Relaxed structures from a DFT study of Al(CH3CH(CH2)CH3)3 adsorbed on Al-terminated θ-CuAl2(001) precovered with 2.7 CH3CH(CH2)CH3 per nm²

They can include metastable forms and reference structures, such as a clean host or a free molecule. Learned potentials proposed many of the starting structures, and made any amorphous part.

A slab (Al81C32Cu30H72), relaxed in rev-vdW-DF2 with the first 60 atoms held:
215
Lattice="13.5152 0 0 0 13.5152 0 0 0 30" pbc="T T F"
Al 2.275 0.068 6
Al 5.474 0.428 6
Al 13.447 2.275 6
Al 3.131 2.635 6
Al 7.681 2.771 6
Al 10.88 3.131 6
Al 5.338 4.978 6
Al 8.537 5.338 6
Al 13.087 5.474 6
Al 2.771 5.834 6
Al 10.744 7.681 6
Al 0.428 8.041 6
Al 4.978 8.177 6
Al 8.177 8.537 6
Al 2.635 10.384 6
Al 5.834 10.744 6
Al 10.384 10.88 6
Al 0.068 11.24 6
Al 8.041 13.087 6
Al 11.24 13.447 6
Cu 0 0 7.218
Cu 9.461 1.352 7.218
Cu 5.406 2.703 7.218
Cu 1.352 4.055 7.218
Cu 10.812 5.406 7.218
Cu 6.758 6.758 7.218
Cu 2.703 8.109 7.218
Cu 12.164 9.461 7.218
Cu 8.109 10.812 7.218
Cu 4.055 12.164 7.218
Al 3.987 0.924 8.435
Al 7.186 1.284 8.435
Al 11.736 1.419 8.435
Al 1.419 1.779 8.435
Al 9.393 3.627 8.435
Al 12.591 3.987 8.435
Al 3.627 4.122 8.435
Al 6.826 4.482 8.435
Al 1.284 6.33 8.435
Al 4.482 6.69 8.435
Al 9.033 6.826 8.435
Al 12.232 7.186 8.435
Al 6.69 9.033 8.435
Al 9.889 9.393 8.435
Al 0.924 9.529 8.435
Al 4.122 9.889 8.435
Al 12.096 11.736 8.435
Al 1.779 12.096 8.435
Al 6.33 12.232 8.435
Al 9.529 12.591 8.435
Cu 0 0 9.653
Cu 9.461 1.352 9.653
Cu 5.406 2.703 9.653
Cu 1.352 4.055 9.653
Cu 10.812 5.406 9.653
Cu 6.758 6.758 9.653
Cu 2.703 8.109 9.653
Cu 12.164 9.461 9.653
Cu 8.109 10.812 9.653
Cu 4.055 12.164 9.653
Al 13.104 5.574 10.735
Al 2.27 0.078 10.808
Al 5.461 0.436 10.847
Al 3.134 2.598 10.795
Al 7.689 2.788 10.77
Al 10.914 3.094 10.822
Al 5.299 4.986 10.811
Al 8.526 5.317 10.78
Al 2.769 5.849 10.846
Al 4.948 8.159 10.842
Al 8.23 8.516 10.797
Al 2.562 10.393 10.772
Al 5.813 10.704 10.766
Al 10.404 10.938 10.795
Al 11.243 13.477 10.845
Al 13.442 2.258 10.852
Al 10.807 7.681 10.886
Al 0.433 8.127 10.907
Al 0.035 11.239 10.866
Al 8.062 13.083 10.866
Cu 9.477 1.315 12.132
Cu 5.381 2.686 12.124
Cu 1.368 4.053 12.106
Cu 10.812 5.418 12.103
Cu 8.139 10.841 12.131
Cu 4.031 12.217 12.104
Cu 13.5 0.018 12.152
Cu 6.691 6.762 12.158
Cu 2.674 8.101 12.171
Cu 12.184 9.451 12.214
Al 12.586 3.947 12.944
Al 7.174 1.262 13.015
Al 1.656 1.711 13.018
Al 9.337 3.624 13.023
Al 3.661 4.231 13.018
Al 6.88 4.454 13.041
Al 1.007 6.376 12.99
Al 8.999 6.858 13.03
Al 6.606 9.105 13.016
Al 4.101 9.932 13.024
Al 11.856 11.81 13.043
Al 1.733 11.931 13
Al 6.315 12.255 13.016
Al 9.858 9.358 13.055
Al 11.646 1.187 13.414
Al 4.481 6.813 13.36
Al 4.229 0.838 13.53
Al 0.86 9.375 13.528
Al 11.902 7.202 13.561
Al 9.268 12.656 13.565
H 4.593 8.147 15.101
C 11.395 1.746 15.35
H 6.74 4.639 15.331
H 4.294 11.575 15.253
H 11.704 2.808 15.429
H 9.695 5.119 15.371
H 0.469 0.682 15.495
C 4.383 0.843 15.546
H 10.295 1.753 15.473
H 5.751 3.198 15.508
C 1.085 9.14 15.525
H 9.852 10.233 15.49
H 13.509 11.747 15.534
C 8.832 12.836 15.538
H 8.087 0.132 15.637
H 1.869 4.15 15.593
Al 4.223 5.204 15.605
C 11.819 6.909 15.554
H 12.34 5.939 15.675
H 1.11 8.05 15.706
H 2.118 9.497 15.717
H 4.037 1.86 15.81
H 7.148 6.77 15.76
C 4.408 7.277 15.773
H 6.952 8.538 15.837
H 7.512 11.13 15.786
H 2.544 13.268 15.845
H 5.439 0.782 15.871
H 9.78 7.576 15.896
C 5.927 4.194 15.957
H 12.509 7.657 15.968
H 9.751 13.215 16.019
H 3.376 7.473 16.122
H 12.61 9.557 16.277
C 8.357 11.609 16.327
C 4.17 11.941 16.287
C 3.544 13.332 16.321
C 0.065 1.11 16.427
C 2.516 4.512 16.416
C 9.902 5.492 16.391
C 10.513 6.89 16.369
C 6.853 7.602 16.418
H 11.82 13.405 16.355
C 12.061 0.962 16.483
H 0.356 2.172 16.46
H 8.391 3.146 16.501
C 0.141 9.807 16.537
C 9.474 10.577 16.473
C 0.253 11.325 16.521
H 1.361 6.302 16.779
H 3.553 11.209 16.831
H 1.28 11.645 16.758
H 5.168 11.957 16.756
H 13.3 4.363 16.883
H 10.594 4.776 16.866
C 5.425 7.454 16.936
H 2.811 3.596 16.967
H 8.957 5.473 16.953
H 9.14 9.689 17.028
H 10.335 11.015 17.009
H 7.219 1.926 17.053
H 7.572 7.655 17.25
H 5.14 9.588 17.21
H 0.553 0.601 17.271
C 7.655 2.912 17.286
C 1.659 5.396 17.343
H 13.094 11.778 17.265
C 6.545 3.969 17.357
H 5.398 6.558 17.587
H 6.998 4.921 17.691
C 7.857 12.014 17.721
H 7.058 12.769 17.657
C 3.34 0.246 17.78
H 2.87 1.239 17.846
C 11.518 1.402 17.849
C 0.375 4.671 17.759
C 10.731 7.374 17.808
H 11.131 8.398 17.835
C 5.058 8.664 17.802
H 10.428 1.26 17.907
H 11.727 2.47 18.024
H 0.294 8.192 18.01
C 0.417 9.284 17.954
H 4.981 2.643 18.089
H 8.195 2.823 18.243
H 4.029 8.596 18.185
H 1.453 9.523 18.25
H 4.311 0.294 18.302
H 0.621 3.763 18.335
H 11.446 6.718 18.331
H 7.468 11.148 18.281
H 8.682 12.455 18.305
H 2.703 13.044 18.326
C 5.505 3.559 18.402
H 13.251 5.309 18.39
H 3.338 6.377 18.368
H 9.788 7.362 18.381
H 4.75 4.341 18.558
C 2.405 5.845 18.601
H 11.984 0.829 18.668
H 5.739 8.751 18.664
H 13.255 9.743 18.694
H 2.663 4.972 19.223
H 1.783 6.517 19.212
H 5.986 3.356 19.372

A slab (Al81C32Cu30H72), relaxed in rev-vdW-DF2 with the first 60 atoms held:
215
Lattice="13.5152 0 0 0 13.5152 0 0 0 30" pbc="T T F"
Al 2.275 0.068 6
Al 5.474 0.428 6
Al 13.447 2.275 6
Al 3.131 2.635 6
Al 7.681 2.771 6
Al 10.88 3.131 6
Al 5.338 4.978 6
Al 8.537 5.338 6
Al 13.087 5.474 6
Al 2.771 5.834 6
Al 10.744 7.681 6
Al 0.428 8.041 6
Al 4.978 8.177 6
Al 8.177 8.537 6
Al 2.635 10.384 6
Al 5.834 10.744 6
Al 10.384 10.88 6
Al 0.068 11.24 6
Al 8.041 13.087 6
Al 11.24 13.447 6
Cu 0 0 7.218
Cu 9.461 1.352 7.218
Cu 5.406 2.703 7.218
Cu 1.352 4.055 7.218
Cu 10.812 5.406 7.218
Cu 6.758 6.758 7.218
Cu 2.703 8.109 7.218
Cu 12.164 9.461 7.218
Cu 8.109 10.812 7.218
Cu 4.055 12.164 7.218
Al 3.987 0.924 8.435
Al 7.186 1.284 8.435
Al 11.736 1.419 8.435
Al 1.419 1.779 8.435
Al 9.393 3.627 8.435
Al 12.591 3.987 8.435
Al 3.627 4.122 8.435
Al 6.826 4.482 8.435
Al 1.284 6.33 8.435
Al 4.482 6.69 8.435
Al 9.033 6.826 8.435
Al 12.232 7.186 8.435
Al 6.69 9.033 8.435
Al 9.889 9.393 8.435
Al 0.924 9.529 8.435
Al 4.122 9.889 8.435
Al 12.096 11.736 8.435
Al 1.779 12.096 8.435
Al 6.33 12.232 8.435
Al 9.529 12.591 8.435
Cu 0 0 9.653
Cu 9.461 1.352 9.653
Cu 5.406 2.703 9.653
Cu 1.352 4.055 9.653
Cu 10.812 5.406 9.653
Cu 6.758 6.758 9.653
Cu 2.703 8.109 9.653
Cu 12.164 9.461 9.653
Cu 8.109 10.812 9.653
Cu 4.055 12.164 9.653
Al 13.121 5.613 10.675
Al 2.277 0.073 10.786
Al 5.47 0.436 10.837
Al 3.136 2.596 10.777
Al 7.689 2.796 10.758
Al 5.295 4.988 10.798
Al 8.517 5.328 10.787
Al 8.224 8.529 10.797
Al 2.573 10.39 10.774
Al 5.813 10.704 10.764
Al 10.406 10.93 10.789
Al 11.242 13.461 10.819
Al 13.438 2.265 10.898
Al 10.915 3.104 10.866
Al 2.773 5.848 10.857
Al 10.8 7.695 10.897
Al 0.441 8.157 10.921
Al 4.942 8.162 10.851
Al 0.042 11.236 10.865
Al 8.072 13.086 10.87
Cu 0.011 0.002 12.137
Cu 9.486 1.314 12.135
Cu 5.386 2.679 12.111
Cu 1.386 4.038 12.11
Cu 10.769 5.434 12.113
Cu 8.143 10.861 12.135
Cu 4.043 12.221 12.105
Cu 6.68 6.775 12.155
Cu 2.674 8.096 12.184
Cu 12.189 9.455 12.212
Al 7.189 1.279 13.01
Al 1.726 1.676 12.988
Al 9.266 3.636 13.009
Al 3.676 4.214 13.012
Al 12.641 4.17 12.959
Al 6.826 4.475 13.048
Al 0.996 6.382 12.99
Al 8.978 6.91 13.03
Al 6.597 9.123 13.011
Al 4.087 9.942 13.045
Al 11.852 11.821 13.044
Al 1.753 11.934 13.002
Al 6.329 12.273 12.999
Al 9.868 9.4 13.071
Al 11.71 1.259 13.271
Al 4.481 6.798 13.37
Al 4.288 0.83 13.549
Al 0.865 9.401 13.542
Al 11.896 7.189 13.572
Al 9.295 12.658 13.63
H 4.629 8.128 15.083
C 11.641 1.994 15.161
H 12.066 3.017 15.227
H 10.553 2.134 15.322
H 6.766 4.538 15.324
H 10.127 4.949 15.317
H 0.697 0.878 15.382
H 4.591 11.64 15.373
C 1.054 9.135 15.541
C 4.417 0.899 15.565
H 5.739 3.141 15.557
H 1.884 4.178 15.618
Al 4.247 5.163 15.59
C 11.663 7.271 15.573
H 8.585 10.12 15.559
H 0.453 11.888 15.638
C 8.819 13.011 15.585
H 7.781 13.395 15.572
C 4.408 7.241 15.722
H 0.925 8.053 15.718
H 2.127 9.346 15.732
H 3.989 1.893 15.796
H 7.118 6.555 15.823
H 9.522 7.35 15.801
H 6.978 8.324 15.765
H 11.877 8.328 15.792
H 9.443 0.366 15.86
H 5.471 0.931 15.896
H 2.674 13.188 15.9
C 5.943 4.147 15.97
H 12.516 6.703 15.992
H 7.082 10.936 16.042
H 11.999 0.089 16.105
H 3.371 7.441 16.05
H 10.863 11.163 16.116
C 12.248 1.149 16.291
C 0.253 1.273 16.313
C 10.153 5.369 16.337
C 10.382 6.877 16.318
H 12.662 9.869 16.259
H 0.562 2.325 16.412
C 2.534 4.543 16.438
C 6.841 7.441 16.412
C 8.104 10.695 16.373
C 4.406 12.023 16.392
C 3.661 13.353 16.374
H 8.366 3.031 16.518
C 0.209 9.918 16.558
C 0.581 11.393 16.616
C 8.917 11.946 16.692
H 13.302 4.592 16.752
H 9.205 5.117 16.833
H 1.498 6.414 16.759
H 10.963 4.859 16.884
C 5.402 7.374 16.91
H 3.843 11.254 16.942
H 1.633 11.513 16.918
H 5.383 12.145 16.892
H 2.794 3.635 17.02
C 10.355 11.549 17.018
H 0.689 0.711 17.151
H 7.176 1.877 17.159
H 5.208 9.519 17.164
H 8.036 10.032 17.249
C 7.643 2.861 17.332
C 1.698 5.484 17.326
H 7.545 7.534 17.251
H 13.471 11.929 17.348
C 6.569 3.958 17.372
H 10.937 12.399 17.397
C 11.656 1.548 17.649
H 5.316 6.485 17.566
H 8.484 12.392 17.612
H 10.562 1.417 17.666
C 0.343 4.856 17.665
H 7.059 4.906 17.662
C 3.42 0.298 17.818
C 10.403 7.41 17.758
H 10.498 8.506 17.777
C 5.07 8.605 17.759
H 10.382 10.756 17.783
H 2.891 1.262 17.852
H 11.869 2.607 17.869
H 0.01 8.242 17.949
C 0.326 9.295 17.955
H 4.029 8.584 18.115
H 4.971 2.715 18.174
H 4.383 0.42 18.342
H 8.204 2.806 18.28
H 0.487 3.934 18.252
H 13.231 5.54 18.26
H 11.261 6.99 18.309
H 9.489 7.132 18.308
H 1.373 9.333 18.302
C 5.53 3.623 18.445
H 3.376 6.356 18.448
H 2.824 13.076 18.383
H 12.086 0.942 18.465
H 4.803 4.435 18.582
C 2.406 5.871 18.626
H 5.733 8.668 18.638
H 13.221 9.835 18.69
H 2.586 4.976 19.244
H 1.791 6.567 19.218
H 6.017 3.441 19.417

A slab (Al81C32Cu30H72), relaxed in rev-vdW-DF2 with the first 60 atoms held:
215
Lattice="13.5152 0 0 0 13.5152 0 0 0 30" pbc="T T F"
Al 2.275 0.068 6
Al 5.474 0.428 6
Al 13.447 2.275 6
Al 3.131 2.635 6
Al 7.681 2.771 6
Al 10.88 3.131 6
Al 5.338 4.978 6
Al 8.537 5.338 6
Al 13.087 5.474 6
Al 2.771 5.834 6
Al 10.744 7.681 6
Al 0.428 8.041 6
Al 4.978 8.177 6
Al 8.177 8.537 6
Al 2.635 10.384 6
Al 5.834 10.744 6
Al 10.384 10.88 6
Al 0.068 11.24 6
Al 8.041 13.087 6
Al 11.24 13.447 6
Cu 0 0 7.218
Cu 9.461 1.352 7.218
Cu 5.406 2.703 7.218
Cu 1.352 4.055 7.218
Cu 10.812 5.406 7.218
Cu 6.758 6.758 7.218
Cu 2.703 8.109 7.218
Cu 12.164 9.461 7.218
Cu 8.109 10.812 7.218
Cu 4.055 12.164 7.218
Al 3.987 0.924 8.435
Al 7.186 1.284 8.435
Al 11.736 1.419 8.435
Al 1.419 1.779 8.435
Al 9.393 3.627 8.435
Al 12.591 3.987 8.435
Al 3.627 4.122 8.435
Al 6.826 4.482 8.435
Al 1.284 6.33 8.435
Al 4.482 6.69 8.435
Al 9.033 6.826 8.435
Al 12.232 7.186 8.435
Al 6.69 9.033 8.435
Al 9.889 9.393 8.435
Al 0.924 9.529 8.435
Al 4.122 9.889 8.435
Al 12.096 11.736 8.435
Al 1.779 12.096 8.435
Al 6.33 12.232 8.435
Al 9.529 12.591 8.435
Cu 0 0 9.653
Cu 9.461 1.352 9.653
Cu 5.406 2.703 9.653
Cu 1.352 4.055 9.653
Cu 10.812 5.406 9.653
Cu 6.758 6.758 9.653
Cu 2.703 8.109 9.653
Cu 12.164 9.461 9.653
Cu 8.109 10.812 9.653
Cu 4.055 12.164 9.653
Al 2.296 0.109 10.808
Al 5.542 0.417 10.762
Al 13.428 2.298 10.8
Al 10.897 3.11 10.78
Al 5.308 4.964 10.797
Al 8.511 5.235 10.756
Al 2.799 5.82 10.778
Al 10.661 7.711 10.754
Al 0.431 8.032 10.824
Al 4.983 8.176 10.797
Al 2.623 10.381 10.841
Al 5.837 10.725 10.783
Al 10.377 10.926 10.794
Al 0.067 11.237 10.835
Al 11.218 13.459 10.82
Al 3.162 2.69 10.912
Al 7.652 2.652 10.934
Al 13.094 5.438 10.874
Al 8.097 8.562 10.882
Al 8.09 13.06 10.894
Cu 10.839 5.372 12.108
Cu 6.748 6.756 12.11
Cu 12.2 9.494 12.15
Cu 4.055 12.122 12.105
Cu 13.496 13.51 12.113
Cu 9.421 1.278 12.206
Cu 5.4 2.701 12.173
Cu 1.353 4.038 12.159
Cu 2.689 8.169 12.16
Cu 8.046 10.791 12.156
Al 11.79 1.627 13
Al 1.481 1.718 13.036
Al 9.4 3.616 13.049
Al 6.909 4.48 13.014
Al 1.273 6.333 13.013
Al 4.421 6.511 12.976
Al 9.065 6.821 12.998
Al 12.254 7.18 12.986
Al 9.87 9.345 13.017
Al 4.444 9.79 12.991
Al 11.84 11.847 13.003
Al 1.704 11.911 13.005
Al 6.347 12.468 13.009
Al 3.994 0.873 13.071
Al 3.538 3.974 13.539
Al 12.643 4.199 13.499
Al 0.8 9.233 13.549
Al 9.24 12.603 13.539
Al 6.962 8.826 13.578
Al 7.214 1.502 13.656
H 11.73 9.857 15.324
H 10.155 5.127 15.377
H 6.571 5.989 15.365
H 4.264 10.825 15.446
H 10.849 0.764 15.459
H 0.393 1.022 15.537
C 3.677 3.719 15.541
C 12.837 4.303 15.5
H 2.895 6.45 15.462
H 12.641 7.455 15.48
H 8.805 11.1 15.478
C 8.969 12.195 15.499
C 7.314 2.202 15.573
H 6.676 3.108 15.555
H 8.807 7.254 15.636
H 1.519 8.024 15.593
C 7.136 8.641 15.583
C 0.768 8.833 15.636
Al 1.677 11.091 15.584
H 8.344 2.591 15.694
H 3.467 2.652 15.727
H 0.158 3.6 15.665
H 4.76 3.847 15.738
H 13.204 5.294 15.822
H 5.529 0.022 15.881
H 2.091 0.579 15.87
H 11.225 2.946 15.945
H 7.555 9.609 15.911
H 8.017 12.625 15.852
H 6.093 8.634 15.951
H 10.984 11.915 16.136
H 12.948 12.187 16.105
C 7.904 7.487 16.246
C 12.952 8.259 16.183
C 1.145 0.908 16.339
C 7.049 6.223 16.333
C 11.814 9.273 16.255
C 3.543 10.947 16.281
C 11.651 3.875 16.373
H 1.817 4.418 16.382
C 10.542 4.924 16.391
C 3.193 6.053 16.45
H 10.854 8.76 16.422
C 10.525 0.452 16.469
H 1.173 9.408 16.504
C 10.109 12.499 16.475
H 4.776 1.448 16.644
C 2.895 4.559 16.563
H 7.632 5.346 16.648
H 4.27 6.249 16.561
H 3.704 11.997 16.607
C 5.584 0.709 16.744
C 0.337 12.052 16.726
H 9.697 1.113 16.765
C 6.948 1.39 16.829
H 1.323 1.9 16.784
H 10.912 5.88 16.797
H 7.698 0.594 16.955
H 9.695 4.598 17.016
H 4.138 9 16.973
H 6.244 6.372 17.072
H 11.963 9.979 17.085
H 11.362 0.637 17.159
H 2.664 6.631 17.225
H 6.068 10.677 17.233
C 3.986 10.002 17.421
C 0.678 13.408 17.377
H 0.398 6.809 17.525
H 0.044 11.343 17.524
C 13.16 7.61 17.558
H 9.023 8.762 17.637
H 5.386 0.115 17.651
C 8.39 7.862 17.653
H 13.258 0.288 17.821
H 12.866 2.773 17.824
C 12.098 3.561 17.808
H 12.221 7.18 17.938
H 9.494 10.975 17.921
C 9.775 12.039 17.9
H 6.312 3.111 18.011
C 3.187 4.088 17.995
C 5.32 10.477 18.013
C 7.033 2.28 18.077
H 2.989 3.012 18.115
H 8.968 7.043 18.111
H 8.04 2.716 18.184
H 4.247 4.26 18.25
H 2.001 9.472 18.23
H 2.679 13.003 18.17
H 12.527 4.459 18.283
H 7.529 8.075 18.306
H 13.495 8.364 18.29
H 8.927 12.614 18.308
H 11.251 3.222 18.427
C 1.685 13.314 18.524
C 2.981 9.842 18.567
H 5.164 11.414 18.575
H 10.634 12.18 18.578
H 2.571 4.635 18.728
H 5.742 9.736 18.711
H 1.8 0.778 19.016
H 6.81 1.709 18.993
H 2.817 10.798 19.084
H 3.359 9.122 19.31
H 1.353 12.592 19.287

A slab (Al81C32Cu30H72), relaxed in rev-vdW-DF2 with the first 60 atoms held:
215
Lattice="13.5152 0 0 0 13.5152 0 0 0 30" pbc="T T F"
Al 2.275 0.068 6
Al 5.474 0.428 6
Al 13.447 2.275 6
Al 3.131 2.635 6
Al 7.681 2.771 6
Al 10.88 3.131 6
Al 5.338 4.978 6
Al 8.537 5.338 6
Al 13.087 5.474 6
Al 2.771 5.834 6
Al 10.744 7.681 6
Al 0.428 8.041 6
Al 4.978 8.177 6
Al 8.177 8.537 6
Al 2.635 10.384 6
Al 5.834 10.744 6
Al 10.384 10.88 6
Al 0.068 11.24 6
Al 8.041 13.087 6
Al 11.24 13.447 6
Cu 0 0 7.218
Cu 9.461 1.352 7.218
Cu 5.406 2.703 7.218
Cu 1.352 4.055 7.218
Cu 10.812 5.406 7.218
Cu 6.758 6.758 7.218
Cu 2.703 8.109 7.218
Cu 12.164 9.461 7.218
Cu 8.109 10.812 7.218
Cu 4.055 12.164 7.218
Al 3.987 0.924 8.435
Al 7.186 1.284 8.435
Al 11.736 1.419 8.435
Al 1.419 1.779 8.435
Al 9.393 3.627 8.435
Al 12.591 3.987 8.435
Al 3.627 4.122 8.435
Al 6.826 4.482 8.435
Al 1.284 6.33 8.435
Al 4.482 6.69 8.435
Al 9.033 6.826 8.435
Al 12.232 7.186 8.435
Al 6.69 9.033 8.435
Al 9.889 9.393 8.435
Al 0.924 9.529 8.435
Al 4.122 9.889 8.435
Al 12.096 11.736 8.435
Al 1.779 12.096 8.435
Al 6.33 12.232 8.435
Al 9.529 12.591 8.435
Cu 0 0 9.653
Cu 9.461 1.352 9.653
Cu 5.406 2.703 9.653
Cu 1.352 4.055 9.653
Cu 10.812 5.406 9.653
Cu 6.758 6.758 9.653
Cu 2.703 8.109 9.653
Cu 12.164 9.461 9.653
Cu 8.109 10.812 9.653
Cu 4.055 12.164 9.653
Al 5.508 0.436 10.756
Al 13.42 2.302 10.787
Al 3.124 2.616 10.834
Al 10.898 3.143 10.788
Al 5.31 5.008 10.772
Al 8.531 5.318 10.845
Al 2.785 5.849 10.778
Al 10.732 7.712 10.772
Al 0.43 8.027 10.849
Al 8.205 8.554 10.751
Al 2.628 10.404 10.796
Al 5.835 10.722 10.844
Al 0.102 11.249 10.771
Al 8.029 13.113 10.773
Al 11.237 13.438 10.838
Al 2.269 0.025 10.884
Al 7.665 2.735 10.898
Al 13.07 5.44 10.902
Al 4.968 8.14 10.899
Al 10.38 10.851 10.885
Cu 0.025 0.021 12.144
Cu 5.414 2.723 12.133
Cu 1.329 4.064 12.147
Cu 6.756 6.774 12.132
Cu 12.152 9.481 12.144
Cu 8.132 10.838 12.145
Cu 4.06 12.164 12.13
Cu 9.427 1.368 12.159
Cu 10.817 5.437 12.153
Cu 2.727 8.122 12.158
Al 3.994 0.945 13.03
Al 11.806 1.676 13.004
Al 1.489 1.799 13.042
Al 3.702 4.415 12.983
Al 9.126 7.173 12.96
Al 1.01 9.816 13
Al 6.427 12.538 12.972
Al 9.377 3.671 13.067
Al 6.848 4.515 13.054
Al 1.285 6.357 13.081
Al 12.289 7.221 13.066
Al 6.721 9.063 13.071
Al 4.193 9.909 13.086
Al 12.109 11.78 13.055
Al 9.589 12.622 13.053
Al 7.222 1.575 13.609
Al 12.653 4.242 13.566
Al 4.591 6.973 13.581
Al 9.984 9.757 13.611
Al 1.885 12.381 13.564
H 4.601 2.193 15.344
H 0.748 2.285 15.427
H 8.305 5.645 15.549
H 2.146 7.635 15.504
C 2.242 12.59 15.542
C 7.449 1.897 15.608
C 12.654 4.558 15.566
C 4.912 7.143 15.571
C 10.312 9.76 15.613
H 7.553 10.571 15.574
H 3.343 12.52 15.615
H 9.226 12.456 15.648
H 7.801 2.939 15.721
H 12.372 5.615 15.726
H 5.987 7.385 15.675
H 11.373 10.045 15.734
H 13.106 11.82 15.657
H 1.281 4.712 15.837
H 5.568 13.295 15.753
H 1.978 0.093 15.885
H 8.312 1.259 15.879
H 9.908 6.368 15.87
H 10.267 8.681 15.852
H 11.815 3.955 15.971
H 4.801 6.116 15.976
H 4.109 9.113 15.964
H 1.724 10.547 16.024
H 5.317 3.571 16.203
C 5.064 2.501 16.298
C 8.934 6.116 16.325
C 0.679 2.74 16.434
C 0.418 4.244 16.357
C 4.077 8.103 16.429
C 2.616 7.659 16.503
H 7.796 9.099 16.549
C 7.967 10.186 16.524
C 1.601 11.554 16.475
C 6.298 1.649 16.593
H 8.441 7.056 16.626
C 9.455 10.524 16.637
C 0.105 11.813 16.637
C 9.661 12.037 16.578
H 10.727 12.31 16.598
C 5.935 0.169 16.718
H 2.55 6.644 16.931
H 13.37 2.228 16.959
H 1.619 2.513 16.963
H 6.81 13.083 17.005
H 4.299 2.395 17.083
H 2.016 8.331 17.138
H 13.445 12.798 17.103
H 9.615 4.276 17.178
H 7.028 4.575 17.32
H 7.385 10.638 17.344
H 13.136 11.045 17.263
H 9.164 12.543 17.421
H 5.141 0.008 17.464
C 9.099 5.192 17.533
H 6.661 1.958 17.61
H 9.789 10.198 17.644
H 0.198 5.918 17.749
H 3.366 11.309 17.741
C 0.357 4.829 17.774
C 4.662 8.223 17.843
H 5.702 8.579 17.815
C 2.293 11.537 17.843
H 11.529 0.814 18.046
H 9.13 1.548 17.975
C 7.74 4.8 18.139
H 10.98 6.121 18.163
H 13.039 4.378 18.339
H 1.289 4.633 18.331
H 4.657 7.238 18.339
H 2.205 12.523 18.331
H 4.076 8.919 18.464
H 1.846 10.787 18.516
C 9.992 5.867 18.578
H 7.3 5.677 18.652
H 4.899 4.25 18.842
H 10.889 3.072 18.864
H 9.521 6.8 18.931
C 9.135 1.822 19.047
C 11.558 1.056 19.12
H 4.914 1.648 19.191
Al 7.739 3.21 19.328
H 12.596 1.324 19.382
C 10.578 2.187 19.451
H 10.155 5.224 19.459
H 8.84 0.902 19.592
H 11.294 0.14 19.674
H 3.436 4.41 19.843
C 4.536 4.351 19.88
H 3.382 1.859 20.072
C 4.478 1.849 20.184
H 4.913 5.309 20.27
C 4.999 3.174 20.744
H 4.746 1.005 20.838
C 10.665 2.553 20.935
C 6.531 3.139 20.907
H 11.692 2.819 21.23
H 10.017 3.41 21.187
H 6.812 2.265 21.523
H 6.842 4.025 21.5
H 10.343 1.704 21.561
H 4.543 3.306 21.744
